Relaxed structures from a DFT study of interstitial H in SiC (P63mc)

They can include metastable forms and reference structures, such as a clean host or a free molecule. Learned potentials proposed many of the starting structures, and made any amorphous part.

A periodic cell (C92HSi92, atomic moments summing to 0.5 μB), relaxed in r2SCAN:
185
Lattice="1.5389 7.9964 10.0772 10.7724 7.9964 0 -9.2335 10.6619 0" pbc="T T T"
Si -3.078 5.331 0
Si 0 5.331 0
Si 3.078 5.33 0
Si 6.156 5.331 0
Si -4.617 7.996 0
Si -1.539 7.996 0.001
Si 1.539 7.995 0.001
Si 4.618 7.995 0.001
Si 7.695 7.997 0
Si -3.078 10.662 0
Si 0.001 10.662 0.001
Si 3.079 10.661 0.002
Si 6.157 10.661 0.001
Si -1.539 13.328 0.001
Si 1.54 13.329 0.002
Si 4.618 13.327 0.001
Si 0 15.994 0
C 1.537 2.666 1.886
C 0 5.331 1.888
C 3.078 5.331 1.888
C -4.617 7.996 1.888
C -1.539 7.996 1.889
C 1.539 7.996 1.889
C 4.617 7.996 1.889
C 7.694 7.997 1.888
C -6.156 10.66 1.886
C -3.078 10.662 1.889
C 0 10.661 1.89
C 3.078 10.661 1.89
C 6.155 10.662 1.889
C 9.23 10.664 1.886
C -4.615 13.328 1.886
C -1.538 13.327 1.889
C 1.539 13.326 1.89
C 4.617 13.326 1.889
C 7.694 13.328 1.888
C -3.077 15.993 1.889
C 0 15.992 1.889
C 3.078 15.989 1.886
C 1.537 18.657 1.885
Si -1.54 4.443 2.519
Si 1.538 4.442 2.518
Si -3.078 7.108 2.519
Si 0 7.108 2.519
Si 3.078 7.108 2.52
Si 6.156 7.108 2.52
Si -4.617 9.773 2.518
Si -1.539 9.773 2.52
Si 1.539 9.773 2.52
Si 4.617 9.773 2.52
Si 7.693 9.773 2.519
Si 10.768 9.774 2.512
Si -6.155 12.439 2.512
Si -3.077 12.439 2.519
Si 0 12.438 2.52
Si 3.078 12.438 2.52
Si 6.156 12.438 2.52
Si -4.616 15.105 2.519
Si -1.539 15.104 2.52
Si 1.538 15.103 2.52
Si 4.617 15.103 2.519
Si -0.001 17.769 2.518
Si 3.076 17.766 2.512
C 1.538 4.447 4.413
C 0 7.109 4.414
C 3.078 7.109 4.414
C -4.614 9.771 4.413
C -1.538 9.773 4.414
C 1.539 9.773 4.415
C 4.616 9.773 4.415
C 7.692 9.773 4.414
C -6.139 12.448 4.399
C -3.075 12.438 4.414
C 0 12.438 4.415
C 3.078 12.438 4.415
C 6.156 12.438 4.415
C 9.232 12.441 4.414
C -4.615 15.107 4.414
C -1.539 15.104 4.415
C 1.538 15.102 4.415
C 4.619 15.101 4.414
C 7.695 15.104 4.414
C -3.078 17.77 4.414
C -0.004 17.768 4.413
C 3.077 17.75 4.4
C 1.522 20.445 4.4
Si -0.001 5.332 5.038
Si -1.539 7.996 5.038
Si 1.539 7.997 5.038
Si 4.617 7.996 5.038
Si -3.077 10.661 5.038
Si 0 10.661 5.038
Si 3.078 10.661 5.038
Si 6.154 10.662 5.039
Si 9.228 10.666 5.039
Si -4.61 13.331 5.039
Si -1.537 13.327 5.039
Si 1.539 13.326 5.039
Si 4.617 13.326 5.039
Si 7.694 13.328 5.039
Si -6.155 15.994 5.038
Si -3.077 15.994 5.039
Si 0 15.992 5.039
Si 3.078 15.986 5.039
Si 6.156 15.991 5.038
Si -1.54 18.658 5.039
Si 1.541 18.659 5.04
Si 4.615 18.659 5.04
Si 3.079 21.322 5.04
H 3.077 19.546 5.681
C 1.539 7.997 6.926
C -3.074 10.661 6.927
C 0.001 10.662 6.927
C 3.078 10.662 6.927
C 6.156 10.662 6.927
C -4.615 13.328 6.928
C -1.538 13.327 6.927
C 1.539 13.327 6.928
C 4.617 13.327 6.928
C 7.695 13.327 6.927
C 10.772 13.331 6.927
C -6.154 15.996 6.927
C -3.077 15.993 6.927
C -0.001 15.991 6.928
C 3.079 15.992 6.928
C 6.159 15.99 6.927
C 9.234 15.993 6.927
C 1.521 18.647 6.943
C 4.636 18.647 6.942
C -4.617 18.659 6.927
C -1.541 18.658 6.927
C 0 21.324 6.928
C 3.078 21.345 6.942
Si 0 8.885 7.558
Si 3.078 8.885 7.557
Si -1.537 11.551 7.558
Si 1.539 11.55 7.558
Si 4.617 11.55 7.558
Si 7.694 11.55 7.559
Si -3.076 14.216 7.559
Si 0 14.214 7.559
Si 3.078 14.215 7.559
Si 6.156 14.214 7.559
Si 9.233 14.217 7.559
Si -7.694 16.883 7.558
Si -4.615 16.883 7.558
Si -1.539 16.881 7.559
Si 1.538 16.875 7.562
Si 4.621 16.874 7.562
Si 7.696 16.881 7.559
Si -3.079 19.547 7.558
Si -0.005 19.548 7.562
Si 3.08 19.547 7.556
Si 6.165 19.548 7.562
Si 1.536 22.218 7.562
Si 4.623 22.218 7.562
C 3.078 8.885 9.452
C -1.539 11.551 9.453
C 1.539 11.551 9.452
C 4.617 11.55 9.453
C -3.077 14.216 9.453
C 0 14.216 9.454
C 3.078 14.215 9.454
C 6.156 14.215 9.454
C 9.234 14.216 9.453
C -4.616 16.881 9.453
C -1.539 16.881 9.454
C 1.539 16.88 9.456
C 4.618 16.88 9.457
C 7.695 16.881 9.453
C 10.772 16.882 9.452
C -3.078 19.547 9.453
C 0 19.547 9.456
C 3.08 19.547 9.458
C 6.158 19.547 9.456
C -1.538 22.212 9.453
C 1.539 22.213 9.456
C 4.618 22.212 9.456
C 3.078 24.878 9.452
Si 1.539 7.997 10.074
Si 0 10.662 10.075
Si 3.078 10.662 10.075
Si -4.617 18.658 10.075
Si -3.077 21.324 10.076
Si 4.617 23.99 10.076

A periodic cell (C92HSi92, charge +1), relaxed in r2SCAN:
185
Lattice="1.5389 7.9964 10.0772 10.7724 7.9964 0 -9.2335 10.6619 0" pbc="T T T"
Si -1.55 2.66 0.003
Si -3.077 5.332 0.001
Si -0.005 5.335 0.013
Si 6.169 5.338 0.006
Si -4.614 7.993 0.002
Si -1.537 8 0.003
Si 1.538 8.011 0.003
Si 4.624 8.023 0.002
Si 7.692 7.996 0.001
Si -6.155 10.645 0.007
Si -3.076 10.664 0.003
Si 0.001 10.666 0.001
Si 3.077 10.669 -0.001
Si -4.6 13.317 0.019
Si -1.541 13.325 0.002
Si 1.537 13.329 0
Si 0 15.989 0.003
Si 3.078 15.989 0.001
Si 1.522 18.636 0.005
Si 1.471 2.566 0.051
Si 3.13 5.439 0.051
C 1.538 2.656 1.903
C 0.002 5.33 1.893
C 3.085 5.335 1.902
C -4.614 7.997 1.889
C -1.537 7.997 1.89
C 1.54 7.999 1.889
C 4.618 8 1.888
C 7.693 7.994 1.889
C -6.156 10.658 1.891
C -3.079 10.664 1.889
C -0.001 10.665 1.889
C 3.077 10.666 1.888
C 6.156 10.664 1.886
C 9.233 10.66 1.889
C -4.63 13.335 1.883
C -1.542 13.328 1.889
C 1.538 13.33 1.888
C 4.618 13.331 1.886
C 7.698 13.328 1.888
C -3.076 15.994 1.89
C -0.001 15.991 1.89
C 3.078 15.993 1.888
C 1.535 18.653 1.891
Si -1.542 4.44 2.522
Si 1.535 4.444 2.525
Si -3.076 7.109 2.52
Si 0.001 7.112 2.524
Si 3.079 7.125 2.532
Si 6.155 7.11 2.523
Si -4.614 9.771 2.523
Si -1.536 9.774 2.521
Si 1.539 9.779 2.519
Si 4.617 9.779 2.517
Si 7.691 9.771 2.517
Si 10.758 9.762 2.534
Si -6.155 12.426 2.532
Si -3.075 12.437 2.522
Si 0.002 12.441 2.52
Si 3.079 12.443 2.516
Si 6.157 12.442 2.514
Si -4.607 15.109 2.532
Si -1.536 15.104 2.524
Si 1.54 15.104 2.521
Si 4.618 15.107 2.517
Si -0.005 17.765 2.524
Si 3.075 17.765 2.524
C 1.541 4.441 4.413
C 0.001 7.109 4.416
C 3.078 7.11 4.418
C -4.616 9.773 4.415
C -1.539 9.775 4.415
C 1.538 9.774 4.414
C 4.618 9.773 4.411
C 7.698 9.77 4.41
C -6.156 12.437 4.417
C -3.08 12.441 4.413
C 0.001 12.44 4.415
C 3.079 12.44 4.413
C 6.159 12.44 4.409
C 9.235 12.438 4.415
C -4.615 15.104 4.417
C -1.538 15.104 4.416
C 1.54 15.104 4.416
C 4.618 15.107 4.412
C 7.696 15.106 4.414
C -3.078 17.769 4.416
C -0.002 17.768 4.417
C 3.076 17.769 4.417
C 1.537 20.433 4.42
Si 0 5.332 5.038
Si -1.539 7.998 5.039
Si 1.537 7.998 5.039
Si 4.619 7.997 5.037
Si -3.078 10.662 5.039
Si -0.001 10.663 5.037
Si 3.076 10.661 5.025
Si 6.162 10.66 5.016
Si 9.232 10.662 5.039
Si -4.617 13.327 5.041
Si -1.538 13.328 5.039
Si 1.54 13.328 5.038
Si 4.62 13.332 5.024
Si 7.697 13.33 5.035
Si -6.154 15.993 5.041
Si -3.075 15.993 5.041
Si 0.001 15.991 5.041
Si 3.079 15.992 5.037
Si 6.158 15.994 5.037
Si -1.538 18.657 5.039
Si 1.537 18.654 5.042
Si 4.617 18.655 5.041
Si 3.077 21.322 5.041
C 1.54 7.996 6.928
C -3.076 10.663 6.927
C 0.003 10.66 6.928
C 3.084 10.656 6.922
C 6.174 10.652 6.91
C -4.616 13.328 6.926
C -1.537 13.328 6.928
C 1.544 13.325 6.933
C 4.626 13.326 6.921
C 7.699 13.328 6.926
C 10.774 13.329 6.926
C -6.154 15.993 6.926
C -3.076 15.992 6.928
C 0.001 15.991 6.93
C 3.08 15.993 6.928
C 6.158 15.994 6.926
C 9.236 15.994 6.928
C -4.614 18.656 6.928
C -1.539 18.657 6.929
C 1.538 18.658 6.929
C 4.617 18.658 6.928
C 0.001 21.325 6.928
C 3.078 21.325 6.927
Si 4.645 11.535 7.468
Si 6.166 14.221 7.548
Si 0.001 8.883 7.559
Si 3.079 8.875 7.55
Si 1.538 11.545 7.551
Si -1.539 11.552 7.557
Si 7.701 11.553 7.55
Si -3.078 14.215 7.558
Si 0.001 14.216 7.558
Si 3.083 14.221 7.55
Si 9.238 14.218 7.558
Si -7.693 16.878 7.558
Si -4.615 16.877 7.559
Si -1.538 16.879 7.558
Si 1.538 16.882 7.558
Si 4.62 16.884 7.557
Si 7.697 16.884 7.556
Si -3.076 19.541 7.551
Si 0 19.547 7.558
Si 3.078 19.548 7.557
Si 6.156 19.548 7.557
Si 1.541 22.214 7.557
Si 4.617 22.212 7.557
H 3.625 12.123 9.252
C 4.577 11.572 9.412
C 6.181 14.237 9.449
C 3.073 8.851 9.45
C 1.548 11.54 9.46
C -1.536 11.553 9.452
C -3.074 14.216 9.452
C 0.006 14.216 9.454
C 3.093 14.214 9.459
C 9.237 14.215 9.453
C -4.613 16.877 9.454
C -1.54 16.885 9.453
C 1.54 16.884 9.453
C 4.617 16.886 9.452
C 7.699 16.889 9.451
C 10.771 16.879 9.455
C -0.004 19.549 9.452
C 3.076 19.55 9.451
C 6.156 19.55 9.451
C -3.094 19.563 9.452
C -1.563 22.218 9.451
C 1.531 22.213 9.451
C 4.615 22.213 9.451
C 3.076 24.869 9.453
Si 7.694 18.664 10.076
Si 6.156 21.326 10.075

A periodic cell (C92HSi92, charge +1), relaxed in r2SCAN:
185
Lattice="1.5389 7.9964 10.0772 10.7724 7.9964 0 -9.2335 10.6619 0" pbc="T T T"
Si -0.001 0.002 -0.001
Si 1.538 2.673 0.005
Si 6.155 5.329 -0.001
Si -4.615 7.995 0.001
Si -1.539 7.996 0
Si 4.616 7.997 0
Si 7.693 7.997 0.001
Si -6.154 10.663 0.002
Si -3.077 10.66 0.002
Si 0 10.659 0.002
Si 3.078 10.661 0.002
Si 6.155 10.661 0.001
Si -4.616 13.325 -0.001
Si -1.539 13.325 0
Si 4.619 13.326 -0.001
C 1.539 2.681 1.919
C -0.001 5.333 1.904
C 3.078 5.333 1.904
C -4.616 7.995 1.889
C -1.541 7.998 1.889
C 1.539 7.998 1.89
C 4.619 7.998 1.889
C 7.693 7.993 1.889
C -6.155 10.663 1.889
C -3.078 10.661 1.89
C 0 10.661 1.89
C 3.078 10.661 1.89
C 6.155 10.661 1.89
C 9.231 10.658 1.889
C -4.615 13.324 1.89
C -1.538 13.326 1.887
C 1.539 13.327 1.885
C 4.616 13.327 1.887
C 7.692 13.327 1.887
C -3.075 15.992 1.887
C 0.001 15.992 1.884
C 3.078 15.993 1.885
C 1.539 18.658 1.887
Si -1.553 4.435 2.509
Si 1.538 4.464 2.496
Si -3.08 7.107 2.518
Si -0.004 7.121 2.512
Si 3.082 7.121 2.512
Si 6.156 7.107 2.519
Si -4.615 9.771 2.52
Si -1.539 9.775 2.52
Si 1.539 9.777 2.52
Si 4.616 9.776 2.52
Si 7.689 9.769 2.52
Si 10.764 9.768 2.52
Si -6.148 12.434 2.521
Si -3.073 12.435 2.52
Si 0.002 12.438 2.519
Si 3.077 12.439 2.519
Si 6.151 12.438 2.518
Si -4.603 15.097 2.509
Si -1.534 15.101 2.518
Si 1.541 15.103 2.517
Si 4.616 15.104 2.518
Si -0.001 17.766 2.518
Si 3.078 17.768 2.518
C -0.006 7.116 4.409
C 3.083 7.116 4.409
C -4.615 9.768 4.415
C -1.541 9.775 4.415
C 1.538 9.769 4.416
C 4.618 9.775 4.416
C 7.691 9.769 4.415
C -6.144 12.423 4.413
C -3.076 12.434 4.414
C -0.001 12.435 4.414
C 3.073 12.436 4.414
C 6.146 12.437 4.414
C 9.201 12.424 4.404
C -4.585 15.09 4.404
C -1.531 15.099 4.412
C 1.54 15.1 4.412
C 4.615 15.101 4.413
C 7.692 15.102 4.415
C -3.075 17.768 4.416
C -0.002 17.762 4.413
C 3.077 17.765 4.413
C 1.528 20.419 4.413
C 1.539 4.413 4.462
Si -0.127 5.377 5.029
Si -1.555 8.009 5.042
Si 1.539 8.002 5.046
Si 4.631 8.009 5.043
Si 9.223 10.647 5.045
Si -3.08 10.66 5.042
Si -0.001 10.662 5.041
Si 3.077 10.662 5.039
Si 6.154 10.663 5.042
Si -4.607 13.313 5.045
Si -1.536 13.323 5.04
Si 1.537 13.324 5.038
Si 4.609 13.325 5.039
Si 7.667 13.33 5.042
Si -6.029 16.038 5.029
Si -3.05 15.994 5.042
Si 0.005 15.986 5.039
Si 3.077 15.986 5.039
Si 6.151 15.989 5.04
Si 1.534 18.639 5.042
Si 4.62 18.64 5.042
Si -1.535 18.655 5.042
Si 3.078 21.236 5.042
H -7.696 15.386 5.533
C 1.539 7.999 6.929
C -3.08 10.66 6.929
C -0.003 10.66 6.929
C 3.078 10.661 6.928
C 6.156 10.662 6.93
C -4.614 13.325 6.927
C -1.54 13.326 6.928
C 1.537 13.324 6.929
C 4.615 13.325 6.929
C 7.691 13.327 6.929
C 10.766 13.328 6.912
C -6.148 15.994 6.912
C -3.074 15.993 6.927
C 0.001 15.989 6.928
C 3.077 15.989 6.928
C 6.154 15.991 6.929
C 9.23 15.994 6.928
C -4.614 18.66 6.931
C -1.536 18.656 6.929
C 1.539 18.653 6.928
C 4.616 18.654 6.929
C -0.002 21.321 6.928
C 3.079 21.318 6.921
Si -0.004 8.887 7.561
Si 3.081 8.891 7.563
Si -1.542 11.549 7.559
Si 1.538 11.548 7.558
Si 4.615 11.55 7.559
Si 7.692 11.55 7.561
Si -3.074 14.215 7.56
Si 0 14.213 7.559
Si 3.075 14.213 7.558
Si 6.15 14.216 7.562
Si 9.223 14.222 7.564
Si -7.694 16.894 7.56
Si -4.605 16.887 7.564
Si -1.534 16.881 7.562
Si 1.539 16.875 7.561
Si 4.614 16.877 7.561
Si 7.689 16.882 7.562
Si -3.072 19.548 7.562
Si 0.002 19.541 7.562
Si 3.077 19.536 7.565
Si 6.154 19.542 7.562
Si 1.532 22.204 7.559
Si 4.625 22.204 7.559
C 1.539 22.212 9.448
C 4.618 22.213 9.448
C 3.079 24.877 9.447
C 3.078 8.889 9.461
C -1.54 11.549 9.453
C 1.537 11.55 9.457
C 4.617 11.551 9.458
C -3.077 14.216 9.452
C 0 14.214 9.457
C 3.077 14.214 9.456
C 6.154 14.215 9.459
C 9.233 14.215 9.452
C -4.616 16.882 9.453
C -1.537 16.88 9.455
C 1.539 16.879 9.455
C 4.616 16.88 9.455
C 7.693 16.88 9.455
C 10.771 16.88 9.454
C -3.076 19.546 9.455
C 0.001 19.545 9.454
C 3.078 19.545 9.454
C 6.155 19.546 9.454
C -1.539 22.211 9.454
Si -0.003 10.661 10.076
Si -1.541 13.326 10.076
Si 1.538 13.326 10.074
Si 4.615 13.327 10.075
Si 3.077 15.992 10.076
Si 3.079 21.322 10.075
Si 1.539 23.988 10.075
Si 4.619 23.988 10.076

A periodic cell (C48HSi48, charge +1), relaxed in r2SCAN:
97
Lattice="0 0 10.0772 9.2335 5.3309 0 0 10.6619 0" pbc="T T T"
Si 1.534 2.682 0.004
Si 4.611 2.667 0.007
Si 3.076 5.335 0.006
Si 6.145 5.322 0.008
Si 1.551 8.001 0.009
Si 4.62 7.997 0.007
Si 7.698 8.015 0.005
Si 3.082 10.653 0.01
Si 6.154 10.665 0.006
Si 9.232 10.67 0.006
Si 7.68 13.33 0.006
H 0.157 10.447 1.061
C 1.538 2.662 1.891
C 4.614 2.666 1.891
C 3.076 5.332 1.89
C 6.16 5.33 1.895
C 1.536 8.005 1.899
C 4.617 7.996 1.892
C 7.697 7.992 1.891
C 3.069 10.66 1.899
C 6.155 10.662 1.89
C 9.232 10.664 1.891
C 7.696 13.331 1.893
C 0.007 10.65 2.134
Si 3.078 1.777 2.526
Si 1.537 4.447 2.52
Si 4.61 4.441 2.521
Si 3.079 7.105 2.522
Si 6.153 7.108 2.525
Si 4.62 9.772 2.522
Si 7.692 9.777 2.52
Si 6.15 12.436 2.521
Si 9.232 12.438 2.527
Si 0.001 1.808 2.558
Si 1.579 9.749 2.609
Si 7.66 15.083 2.578
C 0 1.782 4.447
C 3.076 1.776 4.419
C 1.538 4.447 4.412
C 4.612 4.44 4.413
C 0 7.111 4.42
C 3.082 7.105 4.414
C 6.156 7.107 4.417
C 4.621 9.771 4.415
C 7.695 9.778 4.412
C 6.151 12.437 4.413
C 7.685 4.438 4.46
C 1.554 9.765 4.481
Si 1.545 2.678 5.037
Si 4.616 2.665 5.04
Si 0 5.333 5.039
Si 3.078 5.331 5.039
Si 6.139 5.332 5.042
Si 1.548 7.979 5.05
Si 4.618 7.996 5.04
Si 7.688 8.009 5.037
Si 3.099 10.664 5.05
Si 6.157 10.663 5.039
Si 7.687 13.315 5.042
Si 0 0 5.063
C 1.545 2.687 6.919
C 4.617 2.667 6.93
C 0 5.333 6.929
C 3.076 5.332 6.929
C 6.133 5.329 6.922
C 1.552 7.981 6.928
C 4.616 7.998 6.93
C 7.688 8.018 6.918
C 3.101 10.661 6.928
C 6.155 10.664 6.929
C 7.681 13.314 6.923
C 9.232 5.335 6.991
Si 1.597 0.924 7.508
Si 7.635 6.256 7.505
Si 0 8.824 7.508
Si 0 3.561 7.558
Si 3.086 3.563 7.563
Si 6.151 3.554 7.559
Si 1.541 6.21 7.568
Si 4.606 6.225 7.565
Si 3.083 8.884 7.562
Si 6.148 8.895 7.563
Si 7.693 11.542 7.564
Si 4.629 11.556 7.568
C 1.575 0.915 9.41
C 7.651 6.249 9.411
C 9.232 14.184 9.411
C 0 3.56 9.453
C 3.076 3.558 9.458
C 6.153 3.556 9.454
Si 9.222 5.349 9.468
C 1.539 6.227 9.462
C 4.617 6.222 9.46
C 3.08 8.887 9.456
C 6.157 8.889 9.458
C 4.614 11.553 9.463
C 7.694 11.556 9.459

A periodic cell (C48HSi48, charge +1), relaxed in HSE06:
97
Lattice="0 0 10.0772 9.2335 5.3309 0 0 10.6619 0" pbc="T T T"
Si 4.614 2.667 0
Si 4.621 7.999 0
H 9.202 14.925 1.429
C 1.536 2.649 1.881
C 4.617 2.665 1.889
C 0 5.332 1.887
C 3.071 5.326 1.887
C 6.139 5.336 1.889
C 1.542 8.004 1.894
C 4.616 7.996 1.889
C 7.695 7.982 1.881
C 0.003 10.614 1.88
C 3.094 10.666 1.888
C 6.161 10.657 1.886
C 7.691 13.336 1.895
Si 1.533 4.442 2.521
Si 4.6 4.437 2.524
Si 3.08 7.1 2.523
Si 6.146 7.109 2.525
Si 9.23 7.137 2.52
Si 4.63 9.769 2.524
Si 7.699 9.773 2.522
Si 3.085 12.439 2.524
Si 6.15 12.43 2.523
Si 9.232 12.434 2.533
Si 7.603 4.427 2.578
Si 1.624 9.759 2.573
C 1.536 4.439 4.412
C 4.613 4.44 4.416
C 7.685 4.441 4.436
C 0 7.109 4.422
C 3.078 7.105 4.415
C 6.153 7.106 4.415
C 9.232 7.092 4.398
C 1.547 9.772 4.434
C 4.62 9.771 4.416
C 7.697 9.771 4.412
C 3.079 12.437 4.414
C 6.155 12.436 4.415
Si 1.544 2.665 5.033
Si 0.001 5.328 5.042
Si 3.075 5.329 5.042
Si 1.543 7.987 5.049
Si 4.615 7.996 5.043
Si 7.69 7.996 5.034
Si 0.001 10.658 5.045
Si 3.092 10.665 5.05
Si 6.159 10.66 5.042
Si 4.618 13.326 5.042
Si 7.691 13.316 5.05
Si 6.141 5.336 5.051
C 0 0.002 6.929
C 1.537 2.667 6.919
C 4.617 2.666 6.928
C 0.001 5.333 6.928
C 3.076 5.332 6.929
C 6.151 5.332 6.931
C 1.541 7.997 6.932
C 4.618 7.997 6.929
C 7.697 7.998 6.919
C 3.083 10.663 6.93
C 6.159 10.663 6.928
C 7.694 13.328 6.932
Si 1.55 0.895 7.541
Si 7.687 6.226 7.542
Si 0.002 3.558 7.552
Si 3.079 3.556 7.554
Si 6.153 3.555 7.558
Si 1.54 6.22 7.559
Si 4.614 6.222 7.56
Si 0.002 8.881 7.55
Si 3.083 8.886 7.558
Si 6.157 8.888 7.554
Si 4.622 11.553 7.559
Si 7.697 11.551 7.559
C 1.555 0.903 9.441
C 0.002 3.56 9.449
C 7.684 6.234 9.442
C 3.079 3.559 9.45
C 6.153 3.559 9.454
C 1.541 6.226 9.455
C 4.617 6.224 9.455
C 0.002 8.899 9.455
C 3.084 8.889 9.453
C 6.158 8.89 9.45
C 4.62 11.555 9.454
C 7.698 11.557 9.455
Si 0.003 0.048 9.962
Si 1.542 2.679 10.067
Si 0.001 5.338 10.076
Si 3.078 5.333 10.076
Si 6.148 5.331 10.074
Si 1.552 8 10.072
Si 7.693 8.01 10.067
Si 3.088 10.662 10.073
Si 6.158 10.665 10.075
Si 7.683 13.33 10.071

A periodic cell (C48HSi48, net moment 1 μB), relaxed in HSE06:
97
Lattice="0 0 10.0772 9.2335 5.3309 0 0 10.6619 0" pbc="T T T"
C -0.001 -0.001 1.874
C 1.539 2.665 1.874
C 4.619 2.667 1.873
C 3.078 5.33 1.876
C 6.155 5.331 1.876
C 1.538 7.992 1.873
C 4.616 7.995 1.876
C 7.691 7.997 1.873
C 3.078 10.661 1.874
C 6.155 10.662 1.876
C 9.232 10.661 1.876
C 7.695 13.326 1.876
Si 3.079 1.777 2.499
Si 1.537 4.442 2.507
Si 4.616 4.441 2.507
Si 7.693 4.441 2.507
Si 3.076 7.106 2.507
Si 6.153 7.107 2.507
Si 9.23 7.108 2.499
Si 1.537 9.77 2.499
Si 4.616 9.772 2.507
Si 7.692 9.772 2.507
Si 6.155 12.438 2.507
Si 9.232 12.437 2.507
C 3.094 1.786 4.387
C 1.538 4.446 4.4
C 4.618 4.443 4.401
C 7.691 4.44 4.4
C -0.001 7.106 4.402
C 3.078 7.106 4.402
C 6.154 7.107 4.402
C 9.217 7.117 4.388
C 1.539 9.753 4.387
C 4.62 9.77 4.4
C 7.694 9.774 4.402
C 6.157 12.438 4.401
Si 0.002 0 5.027
Si 1.54 2.664 5.027
Si 4.624 2.669 5.026
Si 0 5.33 5.026
Si 3.079 5.33 5.026
Si 6.157 5.331 5.026
Si 1.54 7.989 5.026
Si 4.617 7.995 5.026
Si 7.689 8 5.027
Si 3.077 10.663 5.027
Si 6.156 10.663 5.026
Si 7.696 13.327 5.026
H 1.539 0.887 5.668
C 1.54 2.687 6.929
C 4.619 2.666 6.915
C -0.001 5.333 6.914
C 3.08 5.332 6.914
C 6.155 5.33 6.914
C 1.54 7.995 6.915
C 4.619 7.993 6.914
C 7.695 7.997 6.915
C 3.097 10.651 6.93
C 6.159 10.662 6.913
C 7.694 13.326 6.914
C 9.216 15.982 6.93
Si 3.084 3.559 7.55
Si 1.541 6.217 7.545
Si 4.619 6.219 7.545
Si 7.69 6.22 7.549
Si 0 8.878 7.549
Si 3.083 8.877 7.55
Si 6.156 8.886 7.545
Si 9.231 8.891 7.55
Si 1.541 11.55 7.544
Si 4.626 11.551 7.55
Si 7.696 11.55 7.545
Si 6.159 14.216 7.545
C 1.541 0.889 9.445
C -0.001 3.555 9.443
C 3.083 3.555 9.443
C 6.16 3.556 9.44
C 1.541 6.217 9.44
C 4.619 6.22 9.44
C 7.695 6.222 9.443
C 0.003 8.883 9.443
C 3.079 8.882 9.443
C 6.155 8.887 9.44
C 4.621 11.553 9.443
C 7.697 11.551 9.44
Si 0 -0.001 10.063
Si 1.54 2.667 10.063
Si 4.621 2.667 10.064
Si 0 5.331 10.065
Si 3.079 5.331 10.066
Si 6.156 5.331 10.066
Si 1.54 7.993 10.064
Si 4.617 7.996 10.066
Si 7.692 7.998 10.064
Si 3.08 10.661 10.063
Si 6.157 10.662 10.066
Si 7.696 13.327 10.066

A periodic cell (C48HSi48, charge -1), relaxed in HSE06:
97
Lattice="0 0 10.0772 9.2335 5.3309 0 0 10.6619 0" pbc="T T T"
C 0.001 0 1.867
C 1.539 2.664 1.867
C 4.624 2.669 1.867
C -0.001 5.328 1.879
C 3.077 5.328 1.879
C 6.157 5.331 1.879
C 1.538 7.987 1.866
C 4.614 7.996 1.879
C 7.687 8 1.867
C 3.077 10.662 1.867
C 6.153 10.662 1.879
C 7.696 13.328 1.879
Si 3.083 1.78 2.498
Si 1.537 4.434 2.518
Si 4.618 4.441 2.51
Si 7.701 4.446 2.519
Si 0 7.104 2.51
Si 3.075 7.105 2.51
Si 6.153 7.109 2.51
Si 9.226 7.111 2.498
Si 1.538 9.764 2.498
Si 4.609 9.776 2.519
Si 7.69 9.772 2.51
Si 6.155 12.44 2.51
C 3.114 1.798 4.369
C 1.538 4.424 4.409
C 4.624 4.446 4.403
C 7.713 4.453 4.409
C 3.079 7.099 4.403
C 6.148 7.111 4.404
C 9.198 7.13 4.37
C 1.54 9.73 4.37
C 4.6 9.782 4.409
C 7.687 9.779 4.403
C 6.163 12.443 4.403
C 9.232 12.43 4.404
Si 1.54 2.603 5.05
Si 4.624 2.669 5.02
Si 0.005 5.32 5.025
Si 3.075 5.32 5.024
Si 6.17 5.332 5.025
Si 1.54 7.987 5.021
Si 4.611 8.005 5.025
Si 7.687 8.001 5.021
Si 6.145 10.664 5.025
Si 7.703 13.338 5.025
Si 0.062 0.035 5.053
Si 3.022 10.694 5.051
H 1.54 11.547 5.672
C 1.539 2.712 6.944
C 3.082 5.336 6.914
C 6.152 5.33 6.915
C 9.194 5.307 6.947
C 1.54 7.995 6.915
C 4.62 7.989 6.914
C 7.695 7.996 6.915
C 3.119 10.637 6.945
C 6.163 10.662 6.914
C 9.23 10.667 6.915
C 4.616 13.326 6.915
C 7.692 13.323 6.915
Si 1.541 6.217 7.542
Si 4.618 6.218 7.542
Si 6.155 8.886 7.542
Si 1.54 11.55 7.466
Si 7.695 11.55 7.542
Si 6.157 14.215 7.543
Si 0.001 3.564 7.552
Si 3.079 3.563 7.551
Si 7.689 6.215 7.551
Si 3.088 8.878 7.551
Si 4.627 11.545 7.551
Si 9.228 14.211 7.551
C 1.541 0.889 9.415
C 3.086 3.556 9.445
C 6.163 3.557 9.439
C 1.54 6.212 9.438
C 4.619 6.22 9.442
C 7.692 6.224 9.445
C 0.003 8.879 9.445
C 3.077 8.878 9.445
C 6.151 8.889 9.438
C 9.228 8.886 9.445
C 4.623 11.555 9.445
C 7.696 11.551 9.442
Si 0.01 0.005 10.053
Si 1.54 2.655 10.053
Si 4.623 2.669 10.063
Si -0.001 5.328 10.068
Si 3.079 5.328 10.068
Si 6.158 5.332 10.069
Si 1.539 7.989 10.063
Si 4.614 7.997 10.068
Si 7.689 8 10.063
Si 3.07 10.666 10.053
Si 6.154 10.664 10.069
Si 7.697 13.328 10.069
